Relaxed structures: Cu2SnCl6

In a sheet of Cu2SnCl6, one Cu atom in 8 was replaced by Pd or Au. All runs used one cell of 36 atoms, in which the atoms and the in-plane lattice relaxed.

A sheet of Cu2SnCl6, relaxed in r2SCAN+D3(BJ)-ATM (our DFT code):
36
Lattice="6.3586 11.0134 0 -12.7171 0 0 0 0 15.9522" pbc="T T F"
Cl -10.688 0.048 6.543
Cl -4.33 0.048 6.543
Cl -7.414 1.733 6.543
Cl -1.056 1.733 6.543
Cl -10.511 3.726 6.543
Cl -4.152 3.726 6.543
Cl -7.509 5.555 6.543
Cl -1.151 5.555 6.543
Cl -4.235 7.24 6.543
Cl 2.123 7.24 6.543
Cl -7.331 9.232 6.543
Cl -0.973 9.232 6.543
Cu -6.359 3.671 6.805
Cu 0 3.671 6.805
Cu -3.179 9.178 6.805
Cu 3.179 9.178 6.805
Sn -6.359 0 7.976
Sn 0 0 7.976
Sn -3.179 5.507 7.976
Sn 3.179 5.507 7.976
Cu -9.538 1.836 9.148
Cu -3.179 1.836 9.148
Cu -6.359 7.342 9.148
Cu 0 7.342 9.148
Cl -5.386 1.781 9.41
Cl 0.973 1.781 9.41
Cl -8.482 3.774 9.41
Cl -2.123 3.774 9.41
Cl -5.208 5.459 9.41
Cl 1.151 5.459 9.41
Cl -2.206 7.288 9.41
Cl 4.152 7.288 9.41
Cl -5.303 9.28 9.41
Cl 1.056 9.28 9.41
Cl -2.029 10.965 9.41
Cl 4.33 10.965 9.41

A sheet of Cu2SnCl6, relaxed in HSE06 (VASP):
36
Lattice="6.4863 11.2345 0 -12.9725 0 0 0 0 15.9522" pbc="T T F"
Cl -10.971 0.004 6.541
Cl -4.485 0.004 6.541
Cl -7.49 1.731 6.541
Cl -1.004 1.731 6.541
Cl -10.727 3.882 6.541
Cl -4.241 3.882 6.541
Cl -7.728 5.621 6.541
Cl -1.242 5.621 6.541
Cl -4.247 7.349 6.541
Cl 2.239 7.349 6.541
Cl -7.484 9.499 6.541
Cl -0.997 9.499 6.541
Cu -6.486 3.745 6.775
Cu 0 3.745 6.775
Cu -3.243 9.362 6.775
Cu 3.243 9.362 6.775
Sn -6.486 0 7.976
Sn 0 0 7.976
Sn -3.243 5.617 7.976
Sn 3.243 5.617 7.976
Cu -9.729 1.872 9.177
Cu -3.243 1.872 9.177
Cu -6.486 7.49 9.177
Cu 0 7.49 9.177
Cl -5.489 1.735 9.411
Cl 0.997 1.735 9.411
Cl -8.725 3.886 9.411
Cl -2.239 3.886 9.411
Cl -5.245 5.613 9.411
Cl 1.242 5.613 9.411
Cl -2.246 7.353 9.411
Cl 4.241 7.353 9.411
Cl -5.482 9.503 9.411
Cl 1.004 9.503 9.411
Cl -2.002 11.231 9.411
Cl 4.485 11.231 9.411

A sheet of Cu2SnCl6, relaxed in HSE12s (our DFT code):
36
Lattice="6.4987 11.2561 0 -12.9975 0 0 0 0 15.9522" pbc="T T F"
Cl -11.005 0.007 6.554
Cl -4.507 0.007 6.554
Cl -7.501 1.722 6.554
Cl -1.003 1.722 6.554
Cl -10.738 3.899 6.554
Cl -4.239 3.899 6.554
Cl -7.756 5.635 6.554
Cl -1.257 5.635 6.554
Cl -4.252 7.35 6.554
Cl 2.247 7.35 6.554
Cl -7.488 9.527 6.554
Cl -0.99 9.527 6.554
Cu -6.499 3.752 6.835
Cu 0 3.752 6.835
Cu -3.249 9.38 6.835
Cu 3.249 9.38 6.835
Sn -6.499 0 7.976
Sn 0 0 7.976
Sn -3.249 5.628 7.976
Sn 3.249 5.628 7.976
Cu -9.748 1.876 9.118
Cu -3.249 1.876 9.118
Cu -6.499 7.504 9.118
Cu 0 7.504 9.118
Cl -5.509 1.729 9.398
Cl 0.99 1.729 9.398
Cl -8.746 3.906 9.398
Cl -2.247 3.906 9.398
Cl -5.242 5.621 9.398
Cl 1.257 5.621 9.398
Cl -2.26 7.357 9.398
Cl 4.239 7.357 9.398
Cl -5.496 9.535 9.398
Cl 1.003 9.535 9.398
Cl -1.992 11.249 9.398
Cl 4.507 11.249 9.398

A sheet of Cu2SnCl6, relaxed in LDA (SIESTA):
36
Lattice="6.1973 10.734 0 -12.3945 0 0 0 0 15.9522" pbc="T T F"
Cl -10.323 0.077 6.593
Cl -4.126 0.077 6.593
Cl -7.3 1.756 6.593
Cl -1.102 1.756 6.593
Cl -10.265 3.535 6.593
Cl -4.068 3.535 6.593
Cl -7.224 5.444 6.593
Cl -1.027 5.444 6.593
Cl -4.201 7.123 6.593
Cl 1.996 7.123 6.593
Cl -7.166 8.902 6.593
Cl -0.969 8.902 6.593
Cu -6.197 3.578 7.488
Cu 0 3.578 7.488
Cu -3.099 8.945 7.488
Cu 3.099 8.945 7.488
Sn -6.197 0 7.976
Sn 0 0 7.976
Sn -3.099 5.367 7.976
Sn 3.099 5.367 7.976
Cu -9.296 1.789 8.465
Cu -3.099 1.789 8.465
Cu -6.197 7.156 8.465
Cu 0 7.156 8.465
Cl -5.228 1.832 9.359
Cl 0.969 1.832 9.359
Cl -8.194 3.611 9.359
Cl -1.996 3.611 9.359
Cl -5.17 5.29 9.359
Cl 1.027 5.29 9.359
Cl -2.129 7.199 9.359
Cl 4.068 7.199 9.359
Cl -5.095 8.978 9.359
Cl 1.102 8.978 9.359
Cl -2.071 10.657 9.359
Cl 4.126 10.657 9.359

Pd substituting for Cu in a sheet of Cu2SnCl6, 1 in 8, spin-polarized, relaxed in r2SCAN (our DFT code):
36
Lattice="6.4381 11.1512 0 -12.8763 0 0 0 0 15.9522" pbc="T T F"
Cl -10.838 0 6.504
Cl -4.389 0.036 6.535
Cl -1.007 1.724 6.545
Cl -7.494 1.756 6.535
Cl -10.647 3.841 6.545
Cl -4.238 3.81 6.504
Cl -7.572 5.603 6.496
Cl -1.222 5.586 6.545
Cl 2.2 7.341 6.504
Cl -4.286 7.368 6.496
Cl -7.457 9.331 6.496
Cl -0.993 9.359 6.535
Cu -6.444 3.695 6.748
Cu -3.197 9.299 6.748
Cu 3.203 9.308 6.748
Pd 0 3.717 7.877
Sn -9.61 5.576 7.898
Sn -3.243 5.616 7.898
Sn 6.415 11.11 7.898
Sn -6.438 0 7.964
Cu -3.225 1.812 9.116
Cu -9.614 1.877 9.116
Cu -6.438 7.434 9.133
Cu -0.038 7.463 9.116
Cl -11.836 1.757 9.375
Cl -5.429 1.774 9.401
Cl -8.621 3.846 9.4
Cl -2.217 3.796 9.375
Cl -5.255 5.565 9.37
Cl 1.177 5.598 9.375
Cl -2.24 7.338 9.4
Cl 4.228 7.344 9.37
Cl -5.411 9.393 9.37
Cl 1.031 9.39 9.401
Cl -2.041 11.139 9.401
Cl 4.422 11.118 9.4

Pd substituting for Cu in a sheet of Cu2SnCl6, 1 in 8, spin-polarized, relaxed in PBEsol (our DFT code):
36
Lattice="6.3799 11.0504 0 -12.7599 0 0 0 0 15.9522" pbc="T T F"
Cl -7.493 5.537 6.444
Cl -4.239 7.318 6.444
Cl -7.408 9.246 6.444
Cl -10.698 0.015 6.489
Cl -4.208 3.732 6.489
Cl 2.146 7.303 6.489
Cl -4.313 0.059 6.555
Cl -7.464 1.76 6.555
Cl -0.987 1.791 6.565
Cl 2.132 3.774 6.565
Cl -1.145 5.485 6.565
Cl -0.982 9.231 6.555
Cu -6.383 3.653 6.689
Cu -3.162 9.221 6.689
Cu 3.165 9.227 6.689
Pd 0 3.683 7.911
Sn -9.516 5.534 7.881
Sn -3.225 5.568 7.881
Sn -6.4 10.999 7.881
Sn -6.38 0 7.99
Cu -3.191 1.781 9.17
Cu -9.517 1.871 9.17
Cu -6.38 7.367 9.197
Cu -0.052 7.398 9.17
Cl 1.045 1.822 9.348
Cl -2.135 3.709 9.348
Cl 1.09 5.52 9.348
Cl -5.36 1.788 9.441
Cl -8.517 3.807 9.403
Cl -5.253 5.497 9.363
Cl -2.228 7.296 9.403
Cl 4.197 7.326 9.363
Cl -5.324 9.278 9.363
Cl 1.038 9.273 9.441
Cl -2.058 11.04 9.441
Cl 4.366 10.998 9.403

Pd substituting for Cu in a sheet of Cu2SnCl6, 1 in 8, spin-polarized, relaxed in r2SCAN+D3(BJ)-ATM (our DFT code):
36
Lattice="6.3871 11.0627 0 -12.7741 0 0 0 0 15.9522" pbc="T T F"
Cl -10.742 0.026 6.509
Cl -4.343 0.061 6.531
Cl -7.461 1.74 6.531
Cl -1.03 1.705 6.549
Cl -10.542 3.787 6.549
Cl -4.187 3.759 6.509
Cl -7.5 5.582 6.501
Cl -1.202 5.571 6.549
Cl -4.278 7.308 6.501
Cl 2.155 7.278 6.509
Cl -7.383 9.235 6.501
Cl -0.969 9.263 6.531
Cu -6.391 3.665 6.761
Cu -3.172 9.226 6.761
Cu 3.176 9.234 6.761
Pd 0 3.688 7.861
Sn -9.533 5.532 7.902
Sn -3.218 5.573 7.902
Sn 6.363 11.021 7.902
Sn -6.387 0 7.957
Cu -3.202 1.798 9.098
Cu -9.536 1.859 9.098
Cu -6.387 7.375 9.123
Cu -0.036 7.406 9.098
Cl -11.754 1.746 9.388
Cl -5.406 1.782 9.391
Cl -8.525 3.815 9.399
Cl -2.191 3.775 9.388
Cl -5.226 5.497 9.37
Cl 1.171 5.542 9.388
Cl -2.235 7.304 9.399
Cl 4.18 7.309 9.37
Cl -5.341 9.32 9.37
Cl 1.052 9.322 9.391
Cl -2.034 11.022 9.391
Cl 4.373 11.006 9.399

Au substituting for Cu in a sheet of Cu2SnCl6, 1 in 8, relaxed in r2SCAN (our DFT code):
36
Lattice="6.4407 11.1555 0 -12.8813 0 0 0 0 15.9522" pbc="T T F"
Cl -10.896 0.006 6.54
Cl -1.17 1.576 6.495
Cl -7.44 1.771 6.524
Cl -10.441 3.777 6.495
Cl -4.208 3.855 6.54
Cl -1.27 5.803 6.495
Cl 2.223 7.295 6.54
Cl -1.034 9.405 6.524
Cl 2.034 11.135 6.524
Au 0 3.719 6.617
Cl -7.539 5.629 6.626
Cl -4.326 7.39 6.626
Cl -7.457 9.292 6.626
Cu -6.415 3.717 6.808
Cu -3.232 9.319 6.808
Cu 3.206 9.275 6.808
Sn -6.441 0 7.962
Sn -9.612 5.57 7.999
Sn -3.238 5.624 7.999
Sn 6.41 11.117 7.999
Cu -9.689 1.87 9.128
Cu -3.197 1.878 9.128
Cu 0.004 7.408 9.128
Cu -6.441 7.437 9.199
Cl -8.485 0.008 9.384
Cl -5.411 1.766 9.384
Cl 0.983 1.779 9.36
Cl -2.172 3.837 9.36
Cl 1.188 5.54 9.36
Cl 1.015 9.381 9.384
Cl -8.628 3.807 9.454
Cl -5.243 5.572 9.469
Cl 4.227 7.333 9.469
Cl -2.204 7.357 9.454
Cl -5.424 9.406 9.469
Cl 4.391 11.146 9.454

Au substituting for Cu in a sheet of Cu2SnCl6, 1 in 8, relaxed in PBEsol (our DFT code):
36
Lattice="6.382 11.0539 0 -12.7639 0 0 0 0 15.9522" pbc="T T F"
Cl -10.765 0.015 6.54
Cl -1.17 1.587 6.496
Cl -7.395 1.774 6.531
Cl -10.362 3.72 6.496
Cl -4.177 3.788 6.54
Cl -1.232 5.747 6.496
Cl 2.178 7.25 6.54
Cl -1.03 9.29 6.531
Cl 2.042 11.044 6.531
Au 0 3.685 6.612
Cl -7.453 5.582 6.62
Cl -4.299 7.335 6.62
Cl -7.394 9.19 6.62
Cu -6.358 3.686 6.789
Cu -3.204 9.231 6.789
Cu 3.18 9.19 6.789
Sn -6.382 0 7.967
Sn -9.529 5.522 7.996
Sn -3.209 5.567 7.996
Sn 6.356 11.019 7.996
Cu -9.594 1.852 9.15
Cu -3.172 1.856 9.15
Cu 0.003 7.346 9.15
Cu -6.382 7.369 9.211
Cl -5.359 1.777 9.388
Cl 0.986 1.788 9.359
Cl -2.135 3.779 9.359
Cl 1.149 5.487 9.359
Cl 1.027 9.279 9.388
Cl -2.051 11.052 9.388
Cl -8.535 3.758 9.451
Cl -5.222 5.515 9.463
Cl -2.178 7.31 9.451
Cl 4.196 7.292 9.463
Cl -5.356 9.301 9.463
Cl 4.331 11.04 9.451

Au substituting for Cu in a sheet of Cu2SnCl6, 1 in 8, relaxed in r2SCAN+D3(BJ)-ATM (our DFT code):
36
Lattice="6.3872 11.063 0 -12.7744 0 0 0 0 15.9522" pbc="T T F"
Cl -10.793 0.033 6.541
Cl -4.36 0.005 6.526
Cl -1.189 1.561 6.499
Cl -7.405 1.753 6.526
Cl -10.338 3.721 6.499
Cl -4.156 3.799 6.541
Cl -1.247 5.781 6.499
Cl 2.174 7.231 6.541
Cl -1.009 9.305 6.526
Au 0 3.688 6.616
Cl -7.468 5.604 6.625
Cl -4.313 7.325 6.625
Cl -7.381 9.197 6.625
Cu -6.361 3.686 6.82
Cu -3.205 9.243 6.82
Cu 3.179 9.197 6.82
Sn -6.387 0 7.964
Sn -9.534 5.524 8
Sn -3.21 5.576 8
Sn 6.357 11.026 8
Cu -9.607 1.855 9.117
Cu -3.171 1.861 9.117
Cu 0.004 7.347 9.117
Cu -6.387 7.375 9.187
Cl -5.383 1.776 9.384
Cl 0.96 1.786 9.362
Cl -2.127 3.807 9.362
Cl 1.167 5.47 9.362
Cl 1.036 9.306 9.384
Cl -2.04 11.044 9.384
Cl -8.528 3.778 9.452
Cl -5.213 5.499 9.465
Cl -2.201 7.32 9.452
Cl 4.175 7.296 9.465
Cl -5.35 9.331 9.465
Cl 4.342 11.028 9.452

Au substituting for Cu in a sheet of Cu2SnCl6, 1 in 8, relaxed in HSE06 (VASP):
36
Lattice="6.5166 11.2871 0 -13.0333 0 0 0 0 15.9522" pbc="T T F"
Cl -1.109 1.579 6.49
Cl -7.49 1.749 6.53
Cl -10.588 3.893 6.49
Cl -4.259 3.956 6.539
Cl -1.336 5.815 6.49
Cl 2.298 7.354 6.539
Cl -1.028 9.57 6.53
Cl -4.555 11.264 6.539
Cl 2.001 11.255 6.53
Au 0 3.762 6.587
Cl -7.685 5.676 6.62
Cl -4.332 7.437 6.62
Cl -7.533 9.461 6.62
Cu -6.5 3.757 6.789
Cu -3.262 9.423 6.789
Cu 3.246 9.394 6.789
Sn -6.517 0 7.969
Sn -9.727 5.643 7.995
Sn -3.282 5.686 7.995
Sn 6.492 11.246 7.995
Cu -9.798 1.888 9.157
Cu -3.24 1.898 9.157
Cu -6.517 7.525 9.221
Cu 0.006 7.501 9.157
Cl -8.524 0.026 9.395
Cl -2.015 0.012 9.445
Cl -5.49 1.725 9.395
Cl 0.987 1.738 9.361
Cl -8.778 3.893 9.445
Cl -2.246 3.92 9.361
Cl 1.259 5.629 9.361
Cl -2.241 7.383 9.445
Cl 0.981 9.535 9.395
Cl -5.251 5.657 9.467
Cl -8.767 7.363 9.467
Cl -5.532 9.554 9.467

Au substituting for Cu in a sheet of Cu2SnCl6, 1 in 8, relaxed in HSE12s (our DFT code):
36
Lattice="6.5291 11.3087 0 -13.0581 0 0 0 0 15.9522" pbc="T T F"
Cl -1.11 1.574 6.51
Cl -7.502 1.74 6.538
Cl -10.602 3.906 6.51
Cl -1.346 5.829 6.51
Cl -1.021 9.596 6.538
Cl 1.993 11.281 6.538
Au 0 3.77 6.621
Cl -4.257 3.976 6.553
Cl -7.712 5.693 6.636
Cl -4.338 7.438 6.636
Cl 2.308 7.353 6.553
Cl -7.537 9.487 6.636
Cl -4.579 11.288 6.553
Cu -6.512 3.764 6.848
Cu -3.268 9.442 6.848
Cu 3.251 9.412 6.848
Sn -6.529 0 7.962
Sn -9.745 5.654 8
Sn -3.289 5.696 8
Sn 6.505 11.267 8
Cu -9.817 1.894 9.097
Cu -3.245 1.9 9.097
Cu 0.003 7.514 9.097
Cu -6.529 7.539 9.154
Cl -8.528 0.023 9.376
Cl -2.008 0.005 9.435
Cl -5.51 1.72 9.376
Cl 0.978 1.732 9.352
Cl -8.794 3.913 9.435
Cl -2.253 3.941 9.352
Cl 1.275 5.635 9.352
Cl -2.256 7.391 9.435
Cl 0.98 9.566 9.376
Cl -5.25 5.663 9.457
Cl -8.794 7.369 9.457
Cl -5.544 9.585 9.457
